Relaxed structures from a DFT study of interstitial H in amorphous In2O3

They can include metastable forms and reference structures, such as a clean host or a free molecule. Learned potentials proposed many of the starting structures, and made any amorphous part.

A periodic cell (HIn72O108, charge +1), relaxed in r2SCAN:
181
Lattice="13.5936 0 0 0 13.5936 0 0 0 13.5936" pbc="T T T"
In 10.768 8.905 0.181
O 3.466 11.528 0.234
O 0.104 12.448 0.325
O 3.72 2.731 0.355
O 8.326 11.803 0.438
In 11.623 12.975 0.37
O 12.771 4.676 0.511
In 7.245 10.125 0.516
O 1.132 6.79 0.649
In 5.704 7.231 0.736
O 4.035 8.553 0.766
O 9.628 0.345 0.965
O 12.044 1.455 0.971
In 7.973 4.726 0.976
O 11.86 7.18 1.055
O 5.706 0.5 1.258
In 4.708 4.359 1.266
O 13.482 9.684 1.434
In 1.175 4.739 1.513
In 10.968 5.323 1.508
In 2.357 9.874 1.53
O 2.535 0.191 1.622
In 0.443 0.902 1.645
O 7.026 8.498 1.787
In 4.382 12.477 1.885
In 10.128 2.081 1.998
O 1.25 2.783 1.985
O 8.197 2.905 2.141
O 6.251 5.6 2.06
O 9.179 6.218 2.075
O 10.263 9.491 2.112
O 3.096 5.264 2.19
O 5.978 10.971 2.178
In 13.57 7.663 2.265
In 9.14 12.231 2.261
O 11.26 12.197 2.43
In 3.163 2.017 2.465
In 6.641 1.657 2.807
O 11.082 3.755 2.855
In 8.897 8.087 2.926
In 12.095 10.263 2.906
O 4.995 2.921 2.978
O 3.134 11.056 3.017
O 1.847 8.444 3.104
O 0.548 5.859 3.279
O 7.927 0.05 3.373
In 5.722 9.174 3.45
O 13.493 0.712 3.572
In 2.802 6.63 3.737
O 8.4 10.916 3.741
O 4.701 7.397 3.834
O 4.851 13.225 3.848
O 12.708 8.487 4.037
In 6.595 12.066 4.018
O 10.497 1.276 4.083
In 6.332 6.026 4.098
In 11.952 13.145 4.232
O 7.296 7.942 4.347
O 2.58 2.27 4.435
O 13.153 11.251 4.453
In 11.299 3.1 4.778
O 9.9 8.522 4.821
In 1.002 9.187 4.917
In 3.567 11.852 4.923
O 5.426 10.528 5.013
O 8.173 5.506 5.083
In 0.531 5.114 5.216
O 2.644 5.055 5.249
In 8.889 0.426 5.272
In 0.866 1.483 5.282
O 7.372 1.951 5.44
O 13.244 3.281 5.385
In 4.007 3.278 5.492
O 5.586 4.622 5.455
In 9.404 10.503 5.523
O 10.357 12.401 5.531
O 2.026 13.197 5.628
O 1.894 7.445 5.894
In 11.611 8.082 5.933
O 2.164 10.534 6.025
O 7.231 12.64 6.03
O 12.819 0.129 6.103
In 8.463 7.351 6.113
In 7.463 3.93 6.151
In 0.48 11.913 6.254
O 12.857 6.282 6.397
O 4.528 1.51 6.479
O 10.323 3.733 6.468
O 13.211 9.284 6.655
O 7.916 9.493 6.717
In 6.31 0.746 6.919
In 6.244 10.899 7.001
O 4.417 12.124 7.003
In 3.179 5.962 7.103
O 10.303 6.952 7.17
O 9.333 0.651 7.328
O 1.476 1.754 7.328
O 10.579 9.993 7.262
In 3.051 0.305 7.373
O 3.747 4.036 7.537
In 11.316 13.254 7.481
In 11.425 5.202 7.619
In 0.603 7.713 7.639
O 7.422 6.72 7.821
In 3.203 10.487 7.965
O 13.016 11.845 8.064
In 9.729 2.596 8.206
O 7.716 3.527 8.182
O 5.11 9.621 8.225
O 11.632 1.609 8.43
O 13.053 4.193 8.59
O 1.601 6.168 8.624
O 4.175 6.902 8.607
In 8.932 9.704 8.577
In 0.076 2.201 8.712
In 12.211 10.009 8.66
O 7.564 11.394 8.693
O 2.28 12.282 8.703
O 1.851 9.115 8.768
O 6.748 0.713 8.93
In 5.978 7.806 8.89
O 12.606 7.972 9.022
O 3.764 1.041 9.205
O 10.157 4.507 9.203
In 8.537 13.217 9.204
In 3.729 3.077 9.28
In 8.178 5.409 9.278
O 10.589 12.579 9.36
In 2.67 7.589 9.914
In 0.51 12.364 9.907
O 7.508 8.957 9.972
O 10.458 9.573 10.041
O 9.227 1.523 10.055
In 0.516 5.088 10.106
O 13.429 0.706 10.199
In 7.168 2.31 10.274
O 1.839 3.315 10.291
O 6.584 6.44 10.442
In 3.61 13.045 10.443
In 11.312 1.005 10.505
In 11.312 7.602 10.554
In 6.74 10.838 10.667
O 5.22 3.288 10.768
O 12.822 10.937 10.765
O 4.75 11.392 10.763
O 9.533 6.58 10.873
O 8.017 4.112 11.025
O 12.264 5.692 11.189
In 10.64 11.363 11.203
O 8.45 12.026 11.151
In 10.2 4.464 11.442
O 1.474 6.504 11.442
O 3.829 8.272 11.428
O 1.95 12.114 11.414
O 11.592 2.848 11.508
In 7.913 7.702 11.694
In 6.055 4.961 11.872
O 7.024 1.031 12.004
O 10.695 13.359 12.094
O 3.626 0.742 12.162
In 2.426 2.532 12.256
O 12.27 8.412 12.288
H 1.711 5.042 12.357
O 6.144 9.72 12.424
In 3.983 10.133 12.351
In 13.487 10.357 12.829
In 8.548 13.463 12.761
O 1.452 4.272 12.906
In 13.148 6.54 12.894
O 0.827 1.448 13.044
O 8.868 8.995 12.996
In 5.408 1.657 13.148
In 12.812 2.829 13.138
O 7.221 6.338 13.148
In 2.812 7.32 13.06
O 1.811 9.477 13.069
O 4.434 5.86 13.185
O 11.376 10.906 13.185
In 2.056 13.081 13.226
O 6.318 3.638 13.564
O 9.85 4.35 13.56

A periodic cell (HIn72O108, charge +1), relaxed in HSE06:
181
Lattice="13.5936 0 0 0 13.5936 0 0 0 13.5936" pbc="T T T"
In 10.774 8.904 0.188
O 3.463 11.539 0.226
O 3.73 2.74 0.326
O 0.096 12.463 0.328
In 11.62 12.967 0.38
O 12.776 4.655 0.517
In 7.255 10.123 0.538
O 8.326 11.802 0.466
O 1.137 6.787 0.638
In 5.71 7.23 0.742
O 4.033 8.537 0.764
In 7.981 4.74 0.948
O 9.623 0.346 0.973
O 12.041 1.445 0.985
O 11.873 7.157 1.057
O 5.708 0.456 1.19
In 4.719 4.359 1.236
O 13.466 9.674 1.448
In 1.189 4.732 1.504
In 10.971 5.312 1.501
In 2.365 9.852 1.536
O 2.536 0.213 1.608
In 0.448 0.917 1.65
O 7.032 8.493 1.794
In 4.375 12.456 1.877
In 10.139 2.065 2.015
O 1.272 2.784 1.999
O 8.221 2.899 2.074
O 6.257 5.597 2.054
O 9.188 6.196 2.092
O 10.281 9.442 2.126
O 3.11 5.246 2.182
O 5.976 10.956 2.199
In 13.585 7.655 2.25
In 9.123 12.26 2.282
O 11.236 12.188 2.429
In 3.177 2.022 2.465
In 6.664 1.644 2.654
O 5.03 2.881 2.874
O 11.069 3.75 2.856
In 8.909 8.059 2.929
In 12.09 10.256 2.907
O 3.095 11.064 2.998
O 1.858 8.419 3.116
O 0.575 5.853 3.27
O 7.892 0.078 3.381
In 5.761 9.165 3.473
O 13.491 0.684 3.567
In 2.831 6.609 3.719
O 4.719 7.392 3.837
O 8.398 10.965 3.767
O 4.814 13.187 3.826
O 12.731 8.466 4.019
In 6.573 12.08 4.031
O 10.486 1.277 4.086
In 6.334 6.014 4.092
In 11.932 13.142 4.23
O 7.318 7.927 4.345
O 2.609 2.268 4.441
O 13.073 11.256 4.465
In 11.317 3.086 4.769
O 9.907 8.538 4.832
In 1.008 9.127 4.935
In 3.542 11.831 4.905
O 5.425 10.522 5.009
O 8.136 5.518 5.124
In 0.545 5.088 5.189
In 8.872 0.427 5.284
In 0.884 1.458 5.254
O 13.268 3.259 5.336
O 2.645 5.074 5.268
O 5.573 4.575 5.408
O 7.418 1.961 5.541
In 9.401 10.507 5.536
O 10.33 12.418 5.522
In 3.975 3.273 5.566
O 2.013 13.176 5.63
O 1.9 7.448 5.945
In 11.636 7.995 5.857
O 2.116 10.524 6.004
O 7.182 12.662 6.04
O 12.8 0.117 6.101
In 8.471 7.366 6.126
In 7.428 3.938 6.163
In 0.45 11.907 6.226
O 12.883 6.234 6.385
O 4.525 1.498 6.512
O 10.388 3.711 6.47
O 13.16 9.229 6.633
O 7.908 9.513 6.729
In 6.323 0.779 6.951
In 6.223 10.903 7.002
O 4.366 12.081 6.978
In 3.15 5.971 7.135
O 10.336 6.917 7.104
O 9.33 0.633 7.339
O 1.464 1.731 7.303
O 10.514 10.095 7.309
In 3.041 0.28 7.373
In 11.297 13.241 7.476
O 3.735 4.049 7.572
In 11.448 5.179 7.618
In 0.584 7.715 7.66
O 7.458 6.77 7.852
In 3.18 10.477 7.941
O 13.011 11.819 8.049
In 9.717 2.596 8.187
O 7.738 3.569 8.176
O 5.093 9.613 8.205
O 11.605 1.602 8.415
In 0.031 2.173 8.64
O 13.072 4.173 8.617
O 1.589 6.18 8.64
O 4.18 6.905 8.619
In 8.896 9.753 8.604
In 12.165 10.006 8.622
O 7.528 11.422 8.713
O 2.273 12.266 8.711
O 1.86 9.098 8.755
O 6.771 0.752 8.947
In 5.98 7.818 8.897
O 12.589 7.999 9.023
O 3.745 1.026 9.199
O 10.167 4.513 9.19
In 8.537 13.228 9.215
In 3.755 3.057 9.301
In 8.195 5.42 9.275
O 10.59 12.606 9.374
In 2.676 7.598 9.918
In 0.494 12.361 9.895
O 9.237 1.537 10.042
O 7.489 8.985 9.999
O 10.448 9.588 10.05
O 13.409 0.705 10.146
In 0.556 5.064 10.119
In 7.203 2.322 10.307
O 1.913 3.35 10.335
O 6.607 6.452 10.442
In 3.585 13.045 10.447
In 11.304 1.009 10.499
In 11.335 7.624 10.571
O 5.268 3.301 10.744
In 6.734 10.866 10.696
O 12.826 10.949 10.781
O 4.751 11.421 10.788
O 9.563 6.597 10.86
O 8.042 4.133 11.016
O 12.302 5.702 11.184
In 10.668 11.377 11.198
O 8.453 12.036 11.156
In 10.216 4.479 11.422
O 1.509 6.502 11.439
O 3.8 8.312 11.436
O 1.92 12.163 11.413
O 11.569 2.84 11.524
In 7.946 7.698 11.688
In 6.069 4.976 11.862
O 7.054 1.05 12.03
O 3.61 0.757 12.149
O 10.702 13.362 12.103
In 2.407 2.541 12.276
O 12.27 8.4 12.31
H 1.736 5.054 12.374
In 4 10.149 12.366
O 6.141 9.781 12.456
In 13.484 10.367 12.843
In 8.551 13.445 12.774
O 1.459 4.294 12.919
In 13.151 6.525 12.902
O 8.871 8.969 13.022
O 0.805 1.472 13.055
In 5.391 1.653 13.114
In 12.777 2.817 13.148
O 7.218 6.356 13.141
In 2.819 7.326 13.052
O 1.797 9.498 13.099
O 4.45 5.876 13.179
O 11.378 10.901 13.185
In 2.05 13.086 13.232
O 6.324 3.648 13.539
O 9.854 4.417 13.527

A periodic cell (HIn72O108, charge -1), relaxed in r2SCAN:
181
Lattice="13.5936 0 0 0 13.5936 0 0 0 13.5936" pbc="T T T"
O 6.289 3.679 0.021
O 9.834 4.444 -0.001
In 10.754 8.903 0.195
O 3.444 11.526 0.21
O 3.632 2.847 0.263
O 0.094 12.38 0.285
In 11.642 12.986 0.367
In 7.221 10.137 0.498
O 8.323 11.804 0.465
O 12.737 4.709 0.695
O 1.15 6.748 0.669
In 5.661 7.255 0.736
O 3.998 8.544 0.727
O 9.648 0.337 0.994
O 12.039 1.492 0.968
In 7.946 4.765 0.962
O 5.588 0.565 1.12
O 11.836 7.216 1.097
In 4.666 4.398 1.276
O 13.465 9.68 1.443
In 2.374 9.854 1.512
O 2.513 0.179 1.6
In 0.431 0.911 1.619
In 1.13 4.773 1.604
In 10.928 5.375 1.578
O 6.99 8.523 1.791
In 4.372 12.478 1.836
O 1.269 2.796 1.859
In 10.157 2.094 2.011
O 8.217 2.913 2.091
O 6.226 5.633 2.066
O 9.126 6.261 2.112
O 10.227 9.54 2.119
O 5.99 11.008 2.167
O 3.068 5.248 2.288
In 13.565 7.669 2.271
In 9.149 12.232 2.281
In 3.171 2.008 2.38
O 11.276 12.205 2.437
In 6.638 1.653 2.59
O 4.996 2.903 2.926
O 11.011 3.793 2.918
In 8.869 8.139 2.942
In 12.085 10.266 2.913
O 3.177 11.024 3.004
O 1.83 8.461 3.095
O 0.528 5.884 3.335
O 7.905 0.102 3.357
In 5.698 9.217 3.447
O 13.492 0.725 3.551
In 2.786 6.659 3.825
O 4.689 7.432 3.83
O 8.384 10.952 3.768
O 4.831 13.232 3.775
O 12.665 8.494 4.042
In 6.585 12.122 4.026
O 10.511 1.3 4.11
In 6.333 6.065 4.095
In 11.954 13.157 4.237
O 2.564 2.303 4.343
O 7.277 7.983 4.364
O 13.165 11.248 4.464
In 11.309 3.137 4.823
O 9.892 8.537 4.839
In 0.959 9.199 4.916
In 3.571 11.877 4.906
O 5.442 10.564 5.019
O 8.168 5.54 5.101
In 8.887 0.458 5.288
In 0.875 1.515 5.252
O 13.279 3.327 5.347
O 2.674 5.018 5.34
In 0.56 5.185 5.29
In 4.053 3.22 5.415
O 5.593 4.62 5.404
In 9.406 10.523 5.54
O 10.353 12.415 5.515
O 7.453 2.005 5.592
O 2.041 13.22 5.601
O 1.748 7.385 5.774
In 11.597 8.083 5.973
O 2.168 10.536 6.009
O 7.223 12.696 6.039
O 12.834 0.137 6.087
In 8.462 7.372 6.133
O 4.558 1.364 6.234
In 7.447 3.995 6.211
In 0.513 11.94 6.253
O 10.39 3.784 6.529
O 12.826 6.279 6.455
O 13.219 9.25 6.686
O 7.916 9.509 6.733
In 6.32 0.824 6.987
In 6.256 10.95 7.012
O 4.402 12.12 6.993
In 3.258 5.72 7.238
O 10.286 6.964 7.214
In 3.072 0.382 7.35
O 9.407 0.657 7.341
O 1.451 1.755 7.283
O 10.593 9.993 7.263
O 3.964 3.836 7.532
In 11.377 13.3 7.511
In 0.631 7.651 7.649
In 11.481 5.233 7.749
O 7.399 6.714 7.822
In 3.211 10.507 7.961
O 13.041 11.837 8.054
In 9.769 2.617 8.215
O 7.739 3.557 8.227
O 5.157 9.727 8.325
O 4.143 7.12 8.378
O 11.693 1.651 8.458
O 1.641 6.088 8.634
In 8.955 9.697 8.588
O 1.85 9.123 8.738
In 12.248 9.986 8.651
O 7.612 11.408 8.682
O 2.292 12.343 8.675
In 0.168 2.242 8.788
O 13.087 4.242 8.771
In 5.974 7.837 8.884
O 6.814 0.715 8.964
O 12.602 7.943 9.016
O 3.907 1.131 9.127
O 10.159 4.515 9.246
In 8.594 13.214 9.201
In 8.191 5.44 9.312
O 10.633 12.58 9.365
In 3.809 3.21 9.479
In 2.685 7.566 9.866
In 0.536 12.336 9.908
O 7.51 8.969 9.971
O 10.481 9.572 10.041
O 9.282 1.521 10.05
O 13.434 0.657 10.21
O 1.761 3.047 10.162
In 7.28 2.295 10.343
H 3.758 4.927 10.254
In 0.644 4.971 10.366
O 6.533 6.443 10.432
In 3.622 13.147 10.388
In 11.356 1.03 10.536
In 11.333 7.602 10.588
In 6.731 10.864 10.636
O 9.488 6.64 10.829
O 12.843 10.909 10.757
O 4.778 11.505 10.776
O 5.37 3.045 11.008
O 8.034 4.155 11.066
O 8.475 12.007 11.148
In 10.666 11.362 11.196
O 12.142 5.705 11.272
O 1.375 6.731 11.393
O 3.847 8.308 11.366
O 2.021 12.075 11.371
In 10.209 4.508 11.48
O 11.497 2.823 11.605
In 7.879 7.716 11.694
In 5.981 4.961 11.863
O 3.53 0.809 12.112
O 7.094 1.024 12.061
O 10.709 13.351 12.098
In 2.24 2.6 12.26
O 12.277 8.399 12.332
In 3.933 10.181 12.273
O 0.864 4.188 12.438
O 6.121 9.756 12.401
In 13.466 10.319 12.838
In 8.58 13.436 12.775
In 13.173 6.463 12.912
In 5.34 1.76 12.97
In 2.769 7.315 12.974
O 8.844 8.982 13.024
O 0.777 1.34 13.062
In 12.841 2.923 13.142
O 7.164 6.361 13.135
O 1.801 9.47 13.059
O 4.394 5.876 13.201
O 11.352 10.901 13.185
In 2.033 13.085 13.175

A periodic cell (HIn72O108, charge -1), relaxed in HSE06:
181
Lattice="13.5936 0 0 0 13.5936 0 0 0 13.5936" pbc="T T T"
O 6.279 3.706 0.01
O 3.633 2.87 0.236
In 10.82 8.922 0.236
O 3.485 11.534 0.202
O 0.093 12.367 0.287
In 11.646 12.973 0.369
In 7.294 10.107 0.517
O 8.293 11.829 0.484
O 12.755 4.665 0.708
O 1.133 6.725 0.654
In 5.682 7.246 0.735
O 4.039 8.544 0.695
In 7.942 4.761 0.947
O 9.659 0.332 0.995
O 12.05 1.473 0.975
O 5.594 0.561 1.091
O 11.812 7.14 1.075
In 4.645 4.418 1.263
O 13.111 9.597 1.363
In 2.521 9.844 1.516
O 2.522 0.194 1.594
In 0.443 0.939 1.633
In 1.128 4.782 1.644
In 10.92 5.324 1.559
O 6.997 8.509 1.798
In 4.404 12.487 1.832
O 1.302 2.808 1.875
In 10.165 2.065 2.026
O 8.236 2.897 2.038
O 6.214 5.634 2.069
O 9.123 6.191 2.144
O 10.147 9.498 2.131
In 13.53 7.685 2.229
O 6.006 10.997 2.186
O 3.066 5.285 2.311
In 9.119 12.266 2.291
In 3.188 2.009 2.385
In 6.652 1.663 2.52
O 11.237 12.195 2.453
O 5.012 2.893 2.847
O 11.007 3.763 2.915
In 8.864 8.061 2.943
O 1.773 8.515 3.032
In 11.972 10.24 2.956
O 3.183 11.065 2.995
O 0.535 5.918 3.339
O 7.883 0.133 3.365
In 5.75 9.221 3.472
O 13.504 0.696 3.555
In 2.762 6.714 3.839
O 4.676 7.463 3.828
O 8.384 11.017 3.802
O 4.822 13.225 3.772
O 12.629 8.472 4.02
In 6.575 12.142 4.042
O 10.514 1.291 4.116
In 6.291 6.061 4.098
In 11.946 13.147 4.231
O 2.584 2.309 4.353
O 7.278 7.961 4.364
O 13.139 11.218 4.457
In 11.34 3.115 4.811
O 9.877 8.539 4.843
In 0.899 9.231 4.875
In 3.564 11.88 4.899
O 5.45 10.572 5.019
O 8.109 5.551 5.129
In 0.892 1.504 5.245
In 8.887 0.447 5.297
O 13.312 3.324 5.285
In 0.571 5.188 5.277
O 5.572 4.581 5.376
O 2.668 5.059 5.413
In 4.016 3.219 5.482
In 9.398 10.521 5.548
O 10.349 12.413 5.515
O 7.479 2.002 5.636
O 2.037 13.214 5.61
O 1.71 7.444 5.697
In 11.593 8.034 5.937
O 2.131 10.543 5.977
O 12.826 0.122 6.075
In 8.461 7.374 6.141
O 7.199 12.715 6.056
In 7.414 3.988 6.202
In 0.497 11.945 6.236
O 4.551 1.365 6.279
O 10.465 3.756 6.524
O 12.852 6.256 6.459
O 13.173 9.226 6.658
O 7.909 9.526 6.74
In 6.325 0.84 6.997
In 6.244 10.95 7.015
O 4.375 12.096 6.973
O 10.305 6.912 7.15
O 9.428 0.659 7.337
O 1.442 1.728 7.282
In 3.263 5.686 7.324
O 10.553 10 7.274
In 3.065 0.356 7.366
In 11.387 13.316 7.517
O 3.983 3.819 7.572
In 0.629 7.663 7.613
In 11.507 5.209 7.742
O 7.432 6.769 7.856
In 3.195 10.499 7.918
O 13.044 11.82 8.044
In 9.774 2.624 8.2
O 7.773 3.601 8.199
O 5.131 9.699 8.274
O 11.699 1.656 8.462
O 4.16 7.073 8.459
O 1.628 6.115 8.623
In 8.932 9.726 8.6
In 12.218 9.983 8.613
O 1.863 9.103 8.685
O 7.594 11.427 8.695
O 2.296 12.316 8.689
In 0.179 2.231 8.795
O 13.111 4.229 8.783
In 5.981 7.851 8.902
O 6.848 0.759 8.959
O 12.607 7.967 9.007
O 3.901 1.092 9.141
O 10.177 4.518 9.231
In 8.603 13.229 9.188
In 8.212 5.451 9.304
O 10.632 12.593 9.354
In 3.826 3.16 9.508
In 2.663 7.593 9.87
In 0.535 12.325 9.91
O 9.296 1.53 10.03
O 7.504 8.994 9.994
O 10.48 9.594 10.029
O 13.423 0.64 10.189
O 1.776 3.025 10.163
H 3.757 4.875 10.276
In 7.316 2.299 10.375
In 0.663 4.961 10.366
O 6.559 6.456 10.443
In 3.617 13.128 10.412
In 11.357 1.043 10.533
In 11.358 7.629 10.59
In 6.766 10.892 10.671
O 9.514 6.659 10.794
O 12.854 10.914 10.77
O 4.814 11.52 10.798
O 5.408 3.046 11.007
O 8.056 4.169 11.045
O 8.493 12.033 11.143
In 10.693 11.383 11.176
O 12.147 5.717 11.266
O 1.403 6.714 11.384
O 3.776 8.366 11.387
O 2.013 12.107 11.382
In 10.228 4.521 11.458
O 11.489 2.822 11.616
In 7.931 7.711 11.696
In 5.993 4.974 11.856
O 3.532 0.816 12.115
O 7.126 1.051 12.094
O 10.72 13.37 12.097
In 2.23 2.595 12.266
O 12.28 8.387 12.334
In 4.021 10.192 12.3
O 0.836 4.162 12.398
O 6.166 9.792 12.428
In 8.598 13.434 12.777
In 13.153 6.434 12.919
In 13.443 10.326 12.869
In 5.337 1.775 12.957
In 2.754 7.329 12.979
O 8.889 8.948 13.05
O 0.782 1.342 13.085
In 12.838 2.907 13.136
O 7.172 6.372 13.129
O 4.397 5.903 13.199
O 1.753 9.477 13.181
O 11.318 10.927 13.156
In 2.031 13.08 13.192
O 9.822 4.481 13.556

A periodic cell (HIn72O108, charge +1), relaxed in r2SCAN:
181
Lattice="13.5936 0 0 0 13.5936 0 0 0 13.5936" pbc="T T T"
O 6.299 3.648 0.064
O 0.069 12.271 0.099
In 10.717 8.884 0.194
O 3.381 11.512 0.17
O 8.289 11.825 0.44
In 11.706 12.999 0.371
In 7.196 10.13 0.484
O 1.124 6.708 0.66
O 12.814 4.624 0.781
O 3.924 8.393 0.807
In 5.543 7.132 0.892
O 9.662 0.352 0.991
O 12.107 1.502 1.01
In 7.962 4.791 0.972
O 5.481 0.625 1.079
O 11.844 7.18 1.099
In 4.666 4.085 1.481
O 13.515 9.65 1.465
In 2.306 9.817 1.507
In 1.254 4.719 1.585
In 10.943 5.359 1.6
O 2.465 0.087 1.67
In 0.573 1.234 1.711
In 4.398 12.382 1.736
O 6.918 8.513 1.783
In 10.221 2.082 2.024
O 1.853 2.824 1.955
O 3.223 5.444 2.014
O 8.294 2.941 2.067
O 6.183 5.507 2.111
O 9.123 6.281 2.095
O 10.231 9.537 2.12
O 6.035 11.068 2.162
In 9.172 12.197 2.243
In 13.572 7.62 2.277
In 6.759 1.637 2.425
O 11.306 12.204 2.413
O 11.04 3.796 2.943
In 8.849 8.156 2.941
In 12.104 10.248 2.909
In 3.395 1.437 2.969
O 5.051 2.722 3.021
O 3.297 10.886 2.958
O 1.828 8.424 3.142
O 7.898 0.097 3.313
O 0.67 5.845 3.327
In 5.679 9.246 3.431
O 13.494 0.888 3.579
In 2.846 6.633 3.705
O 4.665 13.274 3.7
O 4.723 7.429 3.824
O 8.376 10.988 3.766
O 12.681 8.453 4.043
In 6.56 12.181 4.002
O 10.541 1.295 4.099
In 6.37 6.077 4.124
In 12.007 13.175 4.19
O 7.27 8.017 4.361
O 13.159 11.273 4.433
O 2.582 2.305 4.61
In 11.333 3.124 4.84
O 9.889 8.571 4.833
In 3.519 11.771 4.865
In 0.959 9.114 4.96
O 5.439 10.623 4.966
O 8.234 5.597 5.076
In 8.921 0.437 5.257
O 2.749 5.079 5.259
In 0.603 5.204 5.302
In 0.825 1.526 5.379
O 13.282 3.365 5.437
O 5.71 4.587 5.411
In 9.4 10.549 5.537
O 10.385 12.424 5.493
O 2.027 13.183 5.543
O 7.541 2.006 5.57
In 4.091 3.325 5.572
O 1.783 7.349 5.937
In 11.577 8.075 5.956
O 2.141 10.494 5.996
O 7.197 12.719 6.003
O 12.839 0.131 6.077
In 8.454 7.421 6.138
In 7.617 3.992 6.155
In 0.493 11.904 6.248
O 4.605 1.455 6.343
O 12.817 6.277 6.441
O 10.33 3.766 6.509
O 13.177 9.263 6.674
O 7.9 9.539 6.72
O 4.359 12.083 6.937
In 6.408 0.876 6.974
In 6.234 10.953 6.987
In 3.15 5.946 7.174
O 10.278 6.964 7.202
In 3.105 0.29 7.278
O 9.398 0.633 7.337
O 10.538 10.034 7.296
O 1.502 1.702 7.375
In 11.356 13.267 7.484
O 3.882 4.057 7.578
In 11.452 5.226 7.712
In 0.537 7.681 7.714
O 7.408 6.766 7.833
In 3.196 10.503 7.969
O 13.013 11.847 8.045
O 5.095 9.606 8.125
In 9.784 2.593 8.225
O 7.751 3.551 8.206
O 11.708 1.613 8.45
O 4.147 6.932 8.63
In 8.89 9.699 8.604
O 2.24 12.325 8.646
O 13.056 4.214 8.75
O 1.577 6.129 8.67
O 1.81 9.148 8.743
In 12.169 10.024 8.677
O 7.556 11.418 8.684
In 0.163 2.239 8.8
In 5.946 7.832 8.904
O 6.819 0.718 8.959
O 12.529 7.981 9.038
O 3.972 0.99 9.065
O 10.15 4.519 9.23
In 8.592 13.204 9.197
In 3.844 3.009 9.277
In 8.186 5.445 9.281
O 10.64 12.586 9.384
In 2.619 7.628 9.902
In 0.506 12.335 9.905
O 9.278 1.512 10.046
O 7.435 8.996 10.012
O 1.921 3.181 10.101
O 10.405 9.579 10.074
O 13.485 0.699 10.273
In 7.278 2.307 10.284
In 0.569 5.021 10.318
O 6.559 6.425 10.439
In 3.56 13.111 10.377
In 11.35 0.988 10.521
O 4.699 11.428 10.54
In 11.276 7.621 10.612
In 6.707 10.918 10.662
O 12.803 10.903 10.729
O 5.323 3.191 10.788
O 9.449 6.63 10.847
O 8.033 4.137 11.066
O 8.452 12.058 11.145
In 10.625 11.367 11.227
O 12.104 5.715 11.266
O 1.338 6.738 11.398
O 3.817 8.366 11.373
O 2.012 12.039 11.375
In 10.195 4.517 11.46
O 11.428 2.797 11.577
In 7.836 7.696 11.708
In 6.097 4.916 11.862
O 7.046 1.073 12.036
O 3.473 0.802 12.098
In 3.829 10.279 12.144
O 10.716 13.357 12.121
In 2.176 2.611 12.154
O 0.729 4.156 12.307
O 12.25 8.378 12.351
O 6.009 9.96 12.427
O 4.258 5.827 12.82
In 13.421 10.289 12.804
In 8.571 13.482 12.77
In 5.263 1.792 12.884
In 13.143 6.41 12.925
H 3.832 4.939 12.964
In 2.681 7.409 12.958
O 8.786 8.956 13.042
O 1.776 9.457 13.042
In 12.759 2.922 13.095
O 0.791 1.401 13.153
O 7.04 6.376 13.192
O 11.303 10.874 13.195
In 1.957 13.087 13.2
O 3.728 3.283 13.336
O 9.857 4.492 13.58
